Relaxed structures: TaS2

Biaxial strain was applied to TaS2 in the (0001) plane. Positive strain is tensile. The atoms and the rest of the lattice relaxed, so that the only stress is the imposed one.

TaS2 (P63/mmc), relaxed in r2SCAN+D3(BJ) (VASP):
{"group": "P6_3/mmc", "cell": {"a": 3.342, "c": 23.804}, "sites": [["S", "4f", "1/3", "2/3", 0.0641], ["S", "4f", "1/3", "2/3", 0.6852], ["Ta", "2a", 0, 0, 0], ["Ta", "2b", 0, 0, 0.25]]}

TaS2 (P63/mmc), relaxed in rev-vdW-DF2 (VASP):
{"group": "P6_3/mmc", "cell": {"a": 3.336, "c": 23.65}, "sites": [["S", "4f", "1/3", "2/3", 0.0655], ["S", "4f", "1/3", "2/3", 0.684], ["Ta", "2a", 0, 0, 0], ["Ta", "2b", 0, 0, 0.25]]}

TaS2 (P63/mmc), relaxed in vdW-DF3-opt1 (Quantum ESPRESSO):
{"group": "P6_3/mmc", "cell": {"a": 3.324, "c": 23.458}, "sites": [["S", "4f", "1/3", "2/3", 0.0659], ["S", "4f", "1/3", "2/3", 0.6837], ["Ta", "2a", 0, 0, 0], ["Ta", "2b", 0, 0, 0.25]]}

TaS2 (P63/mmc), +0.5% biaxial strain in the (0001) plane, relaxed in r2SCAN+D3(BJ) (VASP):
{"group": "P6_3/mmc", "cell": {"a": 3.359, "c": 23.757}, "sites": [["S", "4f", "1/3", "2/3", 0.0639], ["S", "4f", "1/3", "2/3", 0.6853], ["Ta", "2a", 0, 0, 0], ["Ta", "2b", 0, 0, 0.25]]}

TaS2 (P63/mmc), +0.5% biaxial strain in the (0001) plane, relaxed in rev-vdW-DF2 (VASP):
{"group": "P6_3/mmc", "cell": {"a": 3.352, "c": 23.599}, "sites": [["S", "4f", "1/3", "2/3", 0.0653], ["S", "4f", "1/3", "2/3", 0.6841], ["Ta", "2a", 0, 0, 0], ["Ta", "2b", 0, 0, 0.25]]}

TaS2 (P63/mmc), +0.5% biaxial strain in the (0001) plane, relaxed in vdW-DF3-opt1 (Quantum ESPRESSO):
{"group": "P6_3/mmc", "cell": {"a": 3.34, "c": 23.408}, "sites": [["S", "4f", "1/3", "2/3", 0.0657], ["S", "4f", "1/3", "2/3", 0.6838], ["Ta", "2a", 0, 0, 0], ["Ta", "2b", 0, 0, 0.25]]}

TaS2 (P63/mmc), +1% biaxial strain in the (0001) plane, relaxed in r2SCAN+D3(BJ) (VASP):
{"group": "P6_3/mmc", "cell": {"a": 3.375, "c": 23.71}, "sites": [["S", "4f", "1/3", "2/3", 0.0638], ["S", "4f", "1/3", "2/3", 0.6854], ["Ta", "2a", 0, 0, 0], ["Ta", "2b", 0, 0, 0.25]]}

TaS2 (P63/mmc), +1% biaxial strain in the (0001) plane, relaxed in rev-vdW-DF2 (VASP):
{"group": "P6_3/mmc", "cell": {"a": 3.369, "c": 23.547}, "sites": [["S", "4f", "1/3", "2/3", 0.0652], ["S", "4f", "1/3", "2/3", 0.6842], ["Ta", "2a", 0, 0, 0], ["Ta", "2b", 0, 0, 0.25]]}

TaS2 (P63/mmc), +1% biaxial strain in the (0001) plane, relaxed in vdW-DF3-opt1 (Quantum ESPRESSO):
{"group": "P6_3/mmc", "cell": {"a": 3.357, "c": 23.355}, "sites": [["S", "4f", "1/3", "2/3", 0.0655], ["S", "4f", "1/3", "2/3", 0.6838], ["Ta", "2a", 0, 0, 0], ["Ta", "2b", 0, 0, 0.25]]}

TaS2 (P63/mmc), +1.5% biaxial strain in the (0001) plane, relaxed in r2SCAN+D3(BJ) (VASP):
{"group": "P6_3/mmc", "cell": {"a": 3.392, "c": 23.662}, "sites": [["S", "4f", "1/3", "2/3", 0.0636], ["S", "4f", "1/3", "2/3", 0.6854], ["Ta", "2a", 0, 0, 0], ["Ta", "2b", 0, 0, 0.25]]}

TaS2 (P63/mmc), +1.5% biaxial strain in the (0001) plane, relaxed in rev-vdW-DF2 (VASP):
{"group": "P6_3/mmc", "cell": {"a": 3.386, "c": 23.491}, "sites": [["S", "4f", "1/3", "2/3", 0.065], ["S", "4f", "1/3", "2/3", 0.6843], ["Ta", "2a", 0, 0, 0], ["Ta", "2b", 0, 0, 0.25]]}

TaS2 (P63/mmc), +1.5% biaxial strain in the (0001) plane, relaxed in vdW-DF3-opt1 (Quantum ESPRESSO):
{"group": "P6_3/mmc", "cell": {"a": 3.374, "c": 23.304}, "sites": [["S", "4f", "1/3", "2/3", 0.0654], ["S", "4f", "1/3", "2/3", 0.6839], ["Ta", "2a", 0, 0, 0], ["Ta", "2b", 0, 0, 0.25]]}

TaS2 (P63/mmc), +1.5% biaxial strain in the (0001) plane, other dimensions held, relaxed in r2SCAN+D3(BJ) (VASP):
{"group": "P6_3/mmc", "cell": {"a": 3.392, "c": 23.803}, "sites": [["S", "4f", "1/3", "2/3", 0.0633], ["S", "4f", "1/3", "2/3", 0.6858], ["Ta", "2a", 0, 0, 0], ["Ta", "2b", 0, 0, 0.25]]}

TaS2 (P63/mmc), +1.5% biaxial strain in the (0001) plane, other dimensions held, relaxed in rev-vdW-DF2 (VASP):
{"group": "P6_3/mmc", "cell": {"a": 3.386, "c": 23.65}, "sites": [["S", "4f", "1/3", "2/3", 0.0646], ["S", "4f", "1/3", "2/3", 0.6847], ["Ta", "2a", 0, 0, 0], ["Ta", "2b", 0, 0, 0.25]]}

TaS2 (P63/mmc), +1.5% biaxial strain in the (0001) plane, other dimensions held, relaxed in vdW-DF3-opt1 (Quantum ESPRESSO):
{"group": "P6_3/mmc", "cell": {"a": 3.374, "c": 23.459}, "sites": [["S", "4f", "1/3", "2/3", 0.065], ["S", "4f", "1/3", "2/3", 0.6843], ["Ta", "2a", 0, 0, 0], ["Ta", "2b", 0, 0, 0.25]]}
